Relaxed surfaces of Pb13Ca3Pd4 (Pm-3n)

Miller indices refer to the conventional cell with roughly a = 10.2 Å. A slab's termination, or an adsorbate's site, needn't be the most stable one. Unless it was free, the lattice is the bulk crystal's, which may come from another functional.

A (110) slab (12 Ca, 52 Pb and 16 Pd atoms), relaxed in r2SCAN with the first 46 atoms held:
80
Lattice="10.2273 0 0 0 14.4636 0 0 0 29.4836" pbc="T T F"
Pd 2.557 0 11.126
Pd 7.67 0 11.126
Ca 2.557 3.616 11.126
Ca 7.67 3.616 11.126
Pd 2.557 7.232 11.126
Pd 7.67 7.232 11.126
Pb 5.114 1.114 11.396
Pb 0 6.117 11.396
Pb 1.578 9.462 12.512
Pb 8.65 9.462 12.512
Pb 3.536 12.234 12.512
Pb 6.691 12.234 12.512
Ca 5.114 9.04 12.934
Ca 0 12.656 12.934
Pb 1.96 1.116 13.626
Pb 8.267 1.116 13.626
Pb 5.114 3.346 13.627
Pb 0 3.886 13.627
Pb 3.154 6.116 13.626
Pb 7.074 6.116 13.626
Pb 5.114 0 14.742
Pd 2.557 3.616 14.742
Pd 7.67 3.616 14.742
Pb 0 7.232 14.742
Pd 2.557 10.848 14.742
Pd 7.67 10.848 14.742
Pb 3.154 8.347 15.857
Pb 7.074 8.347 15.857
Pb 0 10.577 15.856
Pb 5.114 11.118 15.856
Pb 1.96 13.348 15.857
Pb 8.267 13.348 15.857
Ca 0 1.808 16.55
Ca 5.114 5.424 16.55
Pb 3.536 2.23 16.972
Pb 6.691 2.23 16.972
Pb 1.578 5.002 16.972
Pb 8.65 5.002 16.972
Pb 0 8.346 18.087
Pb 5.114 13.349 18.087
Pd 2.557 0 18.358
Pd 7.67 0 18.358
Pd 2.557 7.232 18.358
Pd 7.67 7.232 18.358
Ca 2.557 10.848 18.358
Ca 7.67 10.848 18.358
Pb 0 14.356 7.563
Pb 0 3.09 8.142
Pd 2.561 3.62 8.274
Pd 7.666 3.62 8.274
Pb 3.22 0.922 8.508
Pb 7.007 0.922 8.508
Pb 1.724 6.209 8.576
Pb 8.503 6.209 8.576
Pb 5.114 3.845 8.747
Ca 0 8.987 9.59
Pb 1.606 12.296 9.577
Pb 8.622 12.296 9.577
Ca 5.114 12.685 9.591
Pb 3.483 9.539 9.763
Pb 6.744 9.539 9.763
Pb 0 1.072 10.663
Pb 5.114 6.165 10.865
Pb 0 13.396 18.619
Pb 5.114 8.304 18.82
Pb 1.63 2.308 19.721
Pb 8.597 2.308 19.721
Ca 5.114 1.755 19.894
Pb 3.508 5.064 19.907
Pb 6.719 5.064 19.907
Ca 0 5.453 19.893
Pb 0 11.077 20.736
Pb 3.389 13.44 20.908
Pb 6.838 13.44 20.908
Pb 1.894 8.154 20.975
Pb 8.334 8.154 20.975
Pd 2.553 10.852 21.21
Pd 7.674 10.852 21.21
Pb 5.114 10.322 21.341
Pb 5.114 7.124 21.921

A (110) slab (12 Ca, 52 Pb and 16 Pd atoms), relaxed in r2SCAN with the first 43 atoms held:
80
Lattice="10.2273 0 0 0 14.4636 0 0 0 29.4836" pbc="T T F"
Pb 0 14.356 6.313
Pb 0 3.09 6.892
Pd 2.561 3.62 7.024
Pd 7.666 3.62 7.024
Pb 3.22 0.922 7.258
Pb 7.007 0.922 7.258
Pb 1.724 6.209 7.326
Pb 8.503 6.209 7.326
Pb 5.114 3.845 7.497
Ca 0 8.987 8.34
Pb 1.606 12.296 8.327
Pb 8.622 12.296 8.327
Ca 5.114 12.685 8.341
Pb 3.483 9.539 8.513
Pb 6.744 9.539 8.513
Pb 0 1.072 9.413
Pb 5.114 6.165 9.615
Pd 2.557 0 9.876
Pd 7.67 0 9.876
Ca 2.557 3.616 9.876
Ca 7.67 3.616 9.876
Pd 2.557 7.232 9.876
Pd 7.67 7.232 9.876
Pb 5.114 1.114 10.146
Pb 0 6.117 10.146
Pb 1.578 9.462 11.262
Pb 8.65 9.462 11.262
Pb 3.536 12.234 11.262
Pb 6.691 12.234 11.262
Ca 5.114 9.04 11.684
Ca 0 12.656 11.684
Pb 1.96 1.116 12.376
Pb 8.267 1.116 12.376
Pb 5.114 3.346 12.377
Pb 0 3.886 12.377
Pb 3.154 6.116 12.376
Pb 7.074 6.116 12.376
Pb 5.114 0 13.492
Pd 2.557 3.616 13.492
Pd 7.67 3.616 13.492
Pb 0 7.232 13.492
Pd 2.557 10.848 13.492
Pd 7.67 10.848 13.492
Pb 5.114 11.236 14.535
Pb 3.217 8.35 14.637
Pb 7.011 8.35 14.637
Pb 0 10.512 14.615
Pb 1.845 13.325 14.664
Pb 8.382 13.325 14.664
Ca 0 1.817 15.271
Ca 5.114 5.477 15.407
Pb 3.53 2.172 15.611
Pb 6.697 2.172 15.611
Pb 1.631 4.915 15.765
Pb 8.596 4.915 15.765
Pb 5.114 13.188 16.986
Pd 2.607 0.038 17.129
Pd 7.62 0.038 17.129
Pd 2.51 7.199 17.077
Pd 7.717 7.199 17.077
Pb 0 8.492 17.053
Ca 2.622 10.797 17.112
Ca 7.606 10.797 17.112
Pb 0 13.492 17.474
Pb 5.114 8.215 17.684
Pb 1.632 2.354 18.414
Pb 8.596 2.354 18.414
Ca 5.114 1.734 18.532
Ca 0 5.468 18.589
Pb 3.513 5.116 18.736
Pb 6.715 5.116 18.736
Pb 0 11.047 19.466
Pb 3.359 13.44 19.691
Pb 6.868 13.44 19.691
Pb 1.956 8.118 19.76
Pb 8.272 8.118 19.76
Pd 2.554 10.841 19.971
Pd 7.674 10.841 19.971
Pb 5.114 10.318 20.154
Pb 5.114 7.086 20.808

A (110) slab with H added as an adsorbate (12 Ca, 1 H, 52 Pb and 16 Pd atoms), relaxed in r2SCAN with the first 43 atoms held:
81
Lattice="10.2273 0 0 0 14.4636 0 0 0 29.4836" pbc="T T F"
Pb 0 14.356 6.313
Pb 0 3.09 6.892
Pd 2.561 3.62 7.024
Pd 7.666 3.62 7.024
Pb 3.22 0.922 7.258
Pb 7.007 0.922 7.258
Pb 1.724 6.209 7.326
Pb 8.503 6.209 7.326
Pb 5.114 3.845 7.497
Ca 0 8.987 8.34
Pb 1.606 12.296 8.327
Pb 8.622 12.296 8.327
Ca 5.114 12.685 8.341
Pb 3.483 9.539 8.513
Pb 6.744 9.539 8.513
Pb 0 1.072 9.413
Pb 5.114 6.165 9.615
Pd 2.557 0 9.876
Pd 7.67 0 9.876
Ca 2.557 3.616 9.876
Ca 7.67 3.616 9.876
Pd 2.557 7.232 9.876
Pd 7.67 7.232 9.876
Pb 5.114 1.114 10.146
Pb 0 6.117 10.146
Pb 1.578 9.462 11.262
Pb 8.65 9.462 11.262
Pb 3.536 12.234 11.262
Pb 6.691 12.234 11.262
Ca 5.114 9.04 11.684
Ca 0 12.656 11.684
Pb 1.96 1.116 12.376
Pb 8.267 1.116 12.376
Pb 5.114 3.346 12.377
Pb 0 3.886 12.377
Pb 3.154 6.116 12.376
Pb 7.074 6.116 12.376
Pb 5.114 0 13.492
Pd 2.557 3.616 13.492
Pd 7.67 3.616 13.492
Pb 0 7.232 13.492
Pd 2.557 10.848 13.492
Pd 7.67 10.848 13.492
Pb 3.121 8.346 14.585
Pb 0.002 10.515 14.632
Pb 5.123 11.231 14.55
Pb 1.884 13.353 14.64
Pb 7.195 8.31 14.672
Pb 8.437 13.32 14.67
Ca 0.065 1.807 15.28
Ca 5.138 5.461 15.305
Pb 6.685 2.015 15.533
Pb 1.522 5.127 15.58
Pb 3.47 2.405 15.838
Pb 8.511 4.842 15.881
Ca 7.631 10.816 17.036
Ca 2.523 10.949 17.031
Pd 2.622 0.028 17.124
Pd 2.515 7.256 17.118
Pb 10.207 8.453 17.102
Pb 5.147 13.244 17.069
Pd 7.686 14.43 17.199
Pd 7.657 7.184 17.304
Pb 5.062 8.458 17.254
Pb 0.035 13.376 17.478
Pb 8.647 2.352 18.372
Pb 3.48 4.88 18.37
Ca 5.273 1.834 18.538
Pb 1.648 2.182 18.634
Ca 0.155 5.332 18.573
Pb 6.69 5.002 18.709
Pb 4.987 10.932 19.481
Pb 10.065 10.906 19.561
Pb 2.244 8.464 19.713
Pb 7.282 13.207 19.774
Pd 7.52 10.224 19.872
Pd 2.41 11.338 19.943
Pb 3.512 13.971 19.894
Pb 8.949 7.825 20.024
Pb 5.905 7.854 20.239
H 1.863 12.812 20.506

A (110) slab with H added as an adsorbate (12 Ca, 1 H, 52 Pb and 16 Pd atoms), relaxed in r2SCAN with the first 43 atoms held:
81
Lattice="10.2273 0 0 0 14.4636 0 0 0 29.4836" pbc="T T F"
Pb 0 14.356 6.313
Pb 0 3.09 6.892
Pd 2.561 3.62 7.024
Pd 7.666 3.62 7.024
Pb 3.22 0.922 7.258
Pb 7.007 0.922 7.258
Pb 1.724 6.209 7.326
Pb 8.503 6.209 7.326
Pb 5.114 3.845 7.497
Ca 0 8.987 8.34
Pb 1.606 12.296 8.327
Pb 8.622 12.296 8.327
Ca 5.114 12.685 8.341
Pb 3.483 9.539 8.513
Pb 6.744 9.539 8.513
Pb 0 1.072 9.413
Pb 5.114 6.165 9.615
Pd 2.557 0 9.876
Pd 7.67 0 9.876
Ca 2.557 3.616 9.876
Ca 7.67 3.616 9.876
Pd 2.557 7.232 9.876
Pd 7.67 7.232 9.876
Pb 5.114 1.114 10.146
Pb 0 6.117 10.146
Pb 1.578 9.462 11.262
Pb 8.65 9.462 11.262
Pb 3.536 12.234 11.262
Pb 6.691 12.234 11.262
Ca 5.114 9.04 11.684
Ca 0 12.656 11.684
Pb 1.96 1.116 12.376
Pb 8.267 1.116 12.376
Pb 5.114 3.346 12.377
Pb 0 3.886 12.377
Pb 3.154 6.116 12.376
Pb 7.074 6.116 12.376
Pb 5.114 0 13.492
Pd 2.557 3.616 13.492
Pd 7.67 3.616 13.492
Pb 0 7.232 13.492
Pd 2.557 10.848 13.492
Pd 7.67 10.848 13.492
Pb 0 10.365 14.533
Pb 5.114 11.277 14.532
Pb 3.295 8.367 14.676
Pb 6.932 8.367 14.676
Pb 1.757 13.299 14.663
Pb 8.47 13.299 14.663
Ca 0 1.768 15.274
Ca 5.114 5.487 15.271
Pb 3.502 2.321 15.749
Pb 6.725 2.321 15.749
Pb 1.595 4.995 15.696
Pb 8.633 4.995 15.696
Pb 5.114 13.611 16.73
Ca 2.393 10.796 17.015
Ca 7.834 10.796 17.015
Pd 2.506 0.072 17.101
Pd 7.722 0.072 17.101
Pd 2.495 7.199 17.107
Pd 7.732 7.199 17.107
Pb 0 8.491 17.158
Pb 0 13.342 17.552
Pb 5.114 8.081 17.742
Pb 1.604 2.339 18.498
Pb 8.623 2.339 18.498
Pb 3.501 4.947 18.509
Pb 6.726 4.947 18.509
Ca 0 5.491 18.623
Ca 5.114 1.828 18.712
Pb 5.114 11.231 18.713
Pb 0 10.911 19.744
Pb 3.041 13.553 19.724
Pb 7.187 13.553 19.724
Pb 1.887 8.074 19.831
Pb 8.34 8.074 19.831
Pd 2.73 10.716 19.906
Pd 7.498 10.716 19.906
H 5.114 14.373 19.975
Pb 5.114 8.989 20.789

A (110) slab with H added as an adsorbate (12 Ca, 1 H, 52 Pb and 16 Pd atoms), relaxed in r2SCAN with the first 43 atoms held:
81
Lattice="10.2273 0 0 0 14.4636 0 0 0 29.4836" pbc="T T F"
Pb 0 14.356 6.313
Pb 0 3.09 6.892
Pd 2.561 3.62 7.024
Pd 7.666 3.62 7.024
Pb 3.22 0.922 7.258
Pb 7.007 0.922 7.258
Pb 1.724 6.209 7.326
Pb 8.503 6.209 7.326
Pb 5.114 3.845 7.497
Ca 0 8.987 8.34
Pb 1.606 12.296 8.327
Pb 8.622 12.296 8.327
Ca 5.114 12.685 8.341
Pb 3.483 9.539 8.513
Pb 6.744 9.539 8.513
Pb 0 1.072 9.413
Pb 5.114 6.165 9.615
Pd 2.557 0 9.876
Pd 7.67 0 9.876
Ca 2.557 3.616 9.876
Ca 7.67 3.616 9.876
Pd 2.557 7.232 9.876
Pd 7.67 7.232 9.876
Pb 5.114 1.114 10.146
Pb 0 6.117 10.146
Pb 1.578 9.462 11.262
Pb 8.65 9.462 11.262
Pb 3.536 12.234 11.262
Pb 6.691 12.234 11.262
Ca 5.114 9.04 11.684
Ca 0 12.656 11.684
Pb 1.96 1.116 12.376
Pb 8.267 1.116 12.376
Pb 5.114 3.346 12.377
Pb 0 3.886 12.377
Pb 3.154 6.116 12.376
Pb 7.074 6.116 12.376
Pb 5.114 0 13.492
Pd 2.557 3.616 13.492
Pd 7.67 3.616 13.492
Pb 0 7.232 13.492
Pd 2.557 10.848 13.492
Pd 7.67 10.848 13.492
Pb 7.206 8.349 14.643
Pb 5.117 11.121 14.634
Pb 8.192 13.368 14.622
Pb 3.056 8.341 14.666
Pb 0.008 10.724 14.691
Pb 2.129 13.376 14.652
Ca 0.038 1.752 15.276
Ca 5.146 5.523 15.33
Pb 6.639 2.094 15.574
Pb 1.537 5.069 15.621
Pb 3.462 2.398 15.828
Pb 8.534 4.787 15.856
Pb 10.172 8.402 16.846
Pd 7.639 0.006 17.128
Pd 2.647 0.052 17.142
Pb 5.12 13.128 17.118
Pd 2.524 7.192 17.24
Pd 7.677 7.156 17.154
Ca 2.417 10.884 17.198
Ca 7.817 10.955 17.199
Pb 5.143 8.558 17.317
Pb 0.037 13.425 17.365
Pb 8.602 2.314 18.438
Pb 3.543 4.777 18.393
Ca 5.168 1.71 18.592
Pb 1.606 2.179 18.641
Ca 0.006 5.509 18.576
Pb 6.725 4.972 18.653
H 1.664 7.178 18.66
Pb 7.323 8.133 19.834
Pb 5.176 10.881 19.763
Pb 3.254 13.608 19.835
Pb 7.045 13.616 19.814
Pb 0.075 9.359 19.929
Pb 3.277 8.167 19.996
Pd 2.421 10.903 19.999
Pd 7.917 10.939 20.008
Pb 0.046 12.482 20.33

A (110) slab (12 Ca, 52 Pb and 16 Pd atoms), relaxed in r2SCAN with the first 43 atoms held:
80
Lattice="10.2273 0 0 0 14.4636 0 0 0 29.4836" pbc="T T F"
Pb 0 14.356 6.313
Pb 0 3.09 6.892
Pd 2.561 3.62 7.024
Pd 7.666 3.62 7.024
Pb 3.22 0.922 7.258
Pb 7.007 0.922 7.258
Pb 1.724 6.209 7.326
Pb 8.503 6.209 7.326
Pb 5.114 3.845 7.497
Ca 0 8.987 8.34
Pb 1.606 12.296 8.327
Pb 8.622 12.296 8.327
Ca 5.114 12.685 8.341
Pb 3.483 9.539 8.513
Pb 6.744 9.539 8.513
Pb 0 1.072 9.413
Pb 5.114 6.165 9.615
Pd 2.557 0 9.876
Pd 7.67 0 9.876
Ca 2.557 3.616 9.876
Ca 7.67 3.616 9.876
Pd 2.557 7.232 9.876
Pd 7.67 7.232 9.876
Pb 5.114 1.114 10.146
Pb 0 6.117 10.146
Pb 1.578 9.462 11.262
Pb 8.65 9.462 11.262
Pb 3.536 12.234 11.262
Pb 6.691 12.234 11.262
Ca 5.114 9.04 11.684
Ca 0 12.656 11.684
Pb 1.96 1.116 12.376
Pb 8.267 1.116 12.376
Pb 5.114 3.346 12.377
Pb 0 3.886 12.377
Pb 3.154 6.116 12.376
Pb 7.074 6.116 12.376
Pb 5.114 0 13.492
Pd 2.557 3.616 13.492
Pd 7.67 3.616 13.492
Pb 0 7.232 13.492
Pd 2.557 10.848 13.492
Pd 7.67 10.848 13.492
Pb 0 10.349 14.518
Pb 5.114 11.299 14.527
Pb 3.328 8.377 14.687
Pb 6.9 8.377 14.687
Pb 1.73 13.297 14.657
Pb 8.497 13.297 14.657
Ca 0 1.767 15.262
Ca 5.114 5.481 15.283
Pb 3.509 2.302 15.735
Pb 6.718 2.302 15.735
Pb 1.595 4.967 15.716
Pb 8.633 4.967 15.716
Pb 5.114 13.633 16.764
Ca 2.331 10.835 17.002
Ca 7.896 10.835 17.002
Pd 2.479 0.072 17.08
Pd 7.748 0.072 17.08
Pd 2.501 7.183 17.087
Pd 7.726 7.183 17.087
Pb 0 8.458 17.141
Pb 0 13.389 17.625
Pb 5.114 7.974 17.829
Pb 1.598 2.316 18.497
Pb 8.629 2.316 18.497
Pb 3.486 4.926 18.533
Pb 6.741 4.926 18.533
Ca 0 5.481 18.65
Pb 5.114 11.11 18.563
Ca 5.114 1.845 18.735
Pb 0 10.899 19.744
Pb 3.312 13.499 19.686
Pb 6.915 13.499 19.686
Pb 1.903 8.065 19.81
Pb 8.325 8.065 19.81
Pd 2.722 10.719 19.864
Pd 7.505 10.719 19.864
Pb 5.114 9.063 20.838

A (110) slab with CO added as an adsorbate (1 C, 12 Ca, 1 O, 52 Pb and 16 Pd atoms), relaxed in r2SCAN with the first 43 atoms held:
82
Lattice="10.2273 0 0 0 14.4636 0 0 0 29.4836" pbc="T T F"
Pb 0 14.356 6.313
Pb 0 3.09 6.892
Pd 2.561 3.62 7.024
Pd 7.666 3.62 7.024
Pb 3.22 0.922 7.258
Pb 7.007 0.922 7.258
Pb 1.724 6.209 7.326
Pb 8.503 6.209 7.326
Pb 5.114 3.845 7.497
Ca 0 8.987 8.34
Pb 1.606 12.296 8.327
Pb 8.622 12.296 8.327
Ca 5.114 12.685 8.341
Pb 3.483 9.539 8.513
Pb 6.744 9.539 8.513
Pb 0 1.072 9.413
Pb 5.114 6.165 9.615
Pd 2.557 0 9.876
Pd 7.67 0 9.876
Ca 2.557 3.616 9.876
Ca 7.67 3.616 9.876
Pd 2.557 7.232 9.876
Pd 7.67 7.232 9.876
Pb 5.114 1.114 10.146
Pb 0 6.117 10.146
Pb 1.578 9.462 11.262
Pb 8.65 9.462 11.262
Pb 3.536 12.234 11.262
Pb 6.691 12.234 11.262
Ca 5.114 9.04 11.684
Ca 0 12.656 11.684
Pb 1.96 1.116 12.376
Pb 8.267 1.116 12.376
Pb 5.114 3.346 12.377
Pb 0 3.886 12.377
Pb 3.154 6.116 12.376
Pb 7.074 6.116 12.376
Pb 5.114 0 13.492
Pd 2.557 3.616 13.492
Pd 7.67 3.616 13.492
Pb 0 7.232 13.492
Pd 2.557 10.848 13.492
Pd 7.67 10.848 13.492
Pb 3.003 8.331 14.579
Pb 10.221 10.516 14.625
Pb 5.112 11.144 14.602
Pb 1.77 13.321 14.607
Pb 7.176 8.315 14.702
Pb 8.343 13.326 14.67
Ca 10.217 1.775 15.267
Ca 5.049 5.44 15.298
Pb 3.584 2.083 15.584
Pb 8.631 5.162 15.651
Pb 6.794 2.357 15.798
Pb 1.646 4.794 15.849
Pb 5.15 13.27 16.974
Pd 2.479 7.182 17.086
Pb 5.021 8.432 17.148
Pb 0.019 8.524 17.117
Ca 7.722 10.834 17.112
Ca 2.471 11.004 17.146
Pd 2.556 14.424 17.074
Pd 7.667 0.047 17.174
Pd 7.717 7.242 17.439
Pb 10.203 13.383 17.465
Pb 1.712 2.33 18.421
Pb 6.728 4.802 18.44
Ca 5.168 1.74 18.608
Pb 8.708 2.227 18.576
Pb 3.507 5.032 18.632
Ca 10.218 5.419 18.598
Pb 5.014 10.848 19.328
Pb 2.178 8.296 19.699
Pb 0.01 11.147 19.74
Pb 3.32 13.624 19.733
Pb 6.988 13.375 19.771
Pd 7.619 10.517 19.929
Pb 6.12 7.848 20.024
Pb 9.101 8.138 20.082
Pd 2.582 10.987 20.519
C 2.75 10.922 22.45
O 2.85 10.893 23.588

A (110) slab with CO added as an adsorbate (1 C, 12 Ca, 1 O, 52 Pb and 16 Pd atoms), relaxed in r2SCAN with the first 43 atoms held:
82
Lattice="10.2273 0 0 0 14.4636 0 0 0 29.4836" pbc="T T F"
Pb 0 14.356 6.313
Pb 0 3.09 6.892
Pd 2.561 3.62 7.024
Pd 7.666 3.62 7.024
Pb 3.22 0.922 7.258
Pb 7.007 0.922 7.258
Pb 1.724 6.209 7.326
Pb 8.503 6.209 7.326
Pb 5.114 3.845 7.497
Ca 0 8.987 8.34
Pb 1.606 12.296 8.327
Pb 8.622 12.296 8.327
Ca 5.114 12.685 8.341
Pb 3.483 9.539 8.513
Pb 6.744 9.539 8.513
Pb 0 1.072 9.413
Pb 5.114 6.165 9.615
Pd 2.557 0 9.876
Pd 7.67 0 9.876
Ca 2.557 3.616 9.876
Ca 7.67 3.616 9.876
Pd 2.557 7.232 9.876
Pd 7.67 7.232 9.876
Pb 5.114 1.114 10.146
Pb 0 6.117 10.146
Pb 1.578 9.462 11.262
Pb 8.65 9.462 11.262
Pb 3.536 12.234 11.262
Pb 6.691 12.234 11.262
Ca 5.114 9.04 11.684
Ca 0 12.656 11.684
Pb 1.96 1.116 12.376
Pb 8.267 1.116 12.376
Pb 5.114 3.346 12.377
Pb 0 3.886 12.377
Pb 3.154 6.116 12.376
Pb 7.074 6.116 12.376
Pb 5.114 0 13.492
Pd 2.557 3.616 13.492
Pd 7.67 3.616 13.492
Pb 0 7.232 13.492
Pd 2.557 10.848 13.492
Pd 7.67 10.848 13.492
Pb 3.071 8.337 14.569
Pb 0.001 10.59 14.639
Pb 5.128 11.142 14.607
Pb 1.899 13.353 14.618
Pb 7.247 8.306 14.705
Pb 8.36 13.336 14.66
Ca 0.031 1.763 15.294
Ca 5.088 5.461 15.288
Pb 6.677 2.1 15.584
Pb 1.508 5.023 15.641
Pb 3.48 2.361 15.805
Pb 8.504 4.899 15.851
Pb 0.022 8.438 16.984
Pb 5.148 13.277 16.992
Pd 2.582 0.037 17.084
Pd 2.52 7.193 17.066
Ca 7.74 10.848 17.12
Ca 2.483 10.966 17.071
Pd 7.692 0.023 17.167
Pb 5.07 8.424 17.209
Pd 7.723 7.198 17.388
Pb 0.015 13.375 17.472
Pb 8.645 2.346 18.412
Pb 3.469 4.896 18.43
Ca 5.222 1.752 18.606
Pb 1.647 2.219 18.603
Pb 6.674 4.92 18.628
Ca 0.072 5.391 18.623
Pb 5.055 10.886 19.36
Pb 2.199 8.311 19.648
Pb 3.323 13.679 19.745
Pb 7.063 13.389 19.766
Pb 9.125 8.17 19.947
Pd 2.495 11.031 19.947
Pb 10.127 11.299 19.907
Pd 7.604 10.492 19.961
Pb 6.127 7.88 20.124
C 0.665 5.015 21.077
O 0.934 4.848 22.164

A (110) slab (12 Ca, 52 Pb and 16 Pd atoms), relaxed in r2SCAN with the first 43 atoms held:
80
Lattice="10.2273 0 0 0 14.4636 0 0 0 29.4836" pbc="T T F"
Pb 0 14.356 6.313
Pb 0 3.09 6.892
Pd 2.561 3.62 7.024
Pd 7.666 3.62 7.024
Pb 3.22 0.922 7.258
Pb 7.007 0.922 7.258
Pb 1.724 6.209 7.326
Pb 8.503 6.209 7.326
Pb 5.114 3.845 7.497
Ca 0 8.987 8.34
Pb 1.606 12.296 8.327
Pb 8.622 12.296 8.327
Ca 5.114 12.685 8.341
Pb 3.483 9.539 8.513
Pb 6.744 9.539 8.513
Pb 0 1.072 9.413
Pb 5.114 6.165 9.615
Pd 2.557 0 9.876
Pd 7.67 0 9.876
Ca 2.557 3.616 9.876
Ca 7.67 3.616 9.876
Pd 2.557 7.232 9.876
Pd 7.67 7.232 9.876
Pb 5.114 1.114 10.146
Pb 0 6.117 10.146
Pb 1.578 9.462 11.262
Pb 8.65 9.462 11.262
Pb 3.536 12.234 11.262
Pb 6.691 12.234 11.262
Ca 5.114 9.04 11.684
Ca 0 12.656 11.684
Pb 1.96 1.116 12.376
Pb 8.267 1.116 12.376
Pb 5.114 3.346 12.377
Pb 0 3.886 12.377
Pb 3.154 6.116 12.376
Pb 7.074 6.116 12.376
Pb 5.114 0 13.492
Pd 2.557 3.616 13.492
Pd 7.67 3.616 13.492
Pb 0 7.232 13.492
Pd 2.557 10.848 13.492
Pd 7.67 10.848 13.492
Pb 3.017 8.332 14.577
Pb 10.218 10.596 14.649
Pb 5.118 11.143 14.611
Pb 1.852 13.346 14.62
Pb 7.184 8.319 14.698
Pb 8.28 13.342 14.676
Ca 10.21 1.751 15.292
Ca 5.047 5.455 15.302
Pb 3.588 2.09 15.581
Pb 8.64 5.157 15.642
Pb 6.79 2.363 15.801
Pb 1.64 4.775 15.848
Pb 0.03 8.452 16.998
Pb 5.156 13.259 17.007
Pd 2.56 0.001 17.108
Pd 2.493 7.147 17.07
Ca 7.741 10.812 17.15
Ca 2.476 10.989 17.094
Pd 7.663 0.063 17.178
Pb 5.028 8.445 17.184
Pd 7.71 7.241 17.403
Pb 10.2 13.372 17.471
Pb 1.697 2.346 18.442
Pb 6.747 4.797 18.427
Ca 5.156 1.742 18.6
Pb 8.703 2.216 18.61
Pb 3.519 5.032 18.636
Ca 10.211 5.416 18.603
Pb 5.05 10.849 19.394
Pb 2.208 8.281 19.656
Pb 3.303 13.634 19.743
Pb 7.027 13.403 19.791
Pb 6.175 7.81 20.038
Pb 9.154 8.225 19.979
Pd 7.608 10.515 19.983
Pd 2.485 10.995 19.979
Pb 10.12 11.366 19.958

A (110) slab with H added as an adsorbate (12 Ca, 1 H, 52 Pb and 16 Pd atoms), relaxed in r2SCAN with the first 43 atoms held:
81
Lattice="10.2273 0 0 0 14.4636 0 0 0 29.4836" pbc="T T F"
Pb 0 14.356 6.313
Pb 0 3.09 6.892
Pd 2.561 3.62 7.024
Pd 7.666 3.62 7.024
Pb 3.22 0.922 7.258
Pb 7.007 0.922 7.258
Pb 1.724 6.209 7.326
Pb 8.503 6.209 7.326
Pb 5.114 3.845 7.497
Ca 0 8.987 8.34
Pb 1.606 12.296 8.327
Pb 8.622 12.296 8.327
Ca 5.114 12.685 8.341
Pb 3.483 9.539 8.513
Pb 6.744 9.539 8.513
Pb 0 1.072 9.413
Pb 5.114 6.165 9.615
Pd 2.557 0 9.876
Pd 7.67 0 9.876
Ca 2.557 3.616 9.876
Ca 7.67 3.616 9.876
Pd 2.557 7.232 9.876
Pd 7.67 7.232 9.876
Pb 5.114 1.114 10.146
Pb 0 6.117 10.146
Pb 1.578 9.462 11.262
Pb 8.65 9.462 11.262
Pb 3.536 12.234 11.262
Pb 6.691 12.234 11.262
Ca 5.114 9.04 11.684
Ca 0 12.656 11.684
Pb 1.96 1.116 12.376
Pb 8.267 1.116 12.376
Pb 5.114 3.346 12.377
Pb 0 3.886 12.377
Pb 3.154 6.116 12.376
Pb 7.074 6.116 12.376
Pb 5.114 0 13.492
Pd 2.557 3.616 13.492
Pd 7.67 3.616 13.492
Pb 0 7.232 13.492
Pd 2.557 10.848 13.492
Pd 7.67 10.848 13.492
Pb 3.086 8.339 14.577
Pb 0.006 10.549 14.635
Pb 5.128 11.183 14.58
Pb 1.911 13.353 14.626
Pb 7.251 8.298 14.698
Pb 8.386 13.324 14.651
Ca 0.046 1.776 15.301
Ca 5.113 5.472 15.292
Pb 6.676 2.075 15.578
Pb 1.507 5.092 15.589
Pb 3.464 2.403 15.838
Pb 8.506 4.88 15.863
Pb 5.114 13.275 17.003
Pd 2.586 0.05 17.104
Pd 2.538 7.21 17.093
Pb 0.035 8.5 17.109
Ca 7.699 10.812 17.068
Ca 2.534 10.946 17.062
Pb 5.08 8.469 17.214
Pd 7.66 14.434 17.162
Pd 7.725 7.204 17.385
Pb 0.002 13.317 17.432
Pb 8.611 2.338 18.383
Pb 3.487 4.876 18.387
Ca 5.209 1.744 18.616
Pb 1.616 2.24 18.614
Ca 0.108 5.37 18.573
Pb 6.685 4.949 18.653
Pb 5.104 10.973 19.403
Pb 2.26 8.336 19.688
Pb 10.159 11.132 19.824
Pb 7.389 13.295 19.753
Pb 2.966 13.831 19.833
Pd 7.63 10.327 19.907
Pd 2.554 11.073 19.938
Pb 9.106 7.994 20.045
H 4.873 0.058 20.06
Pb 6.066 7.886 20.134
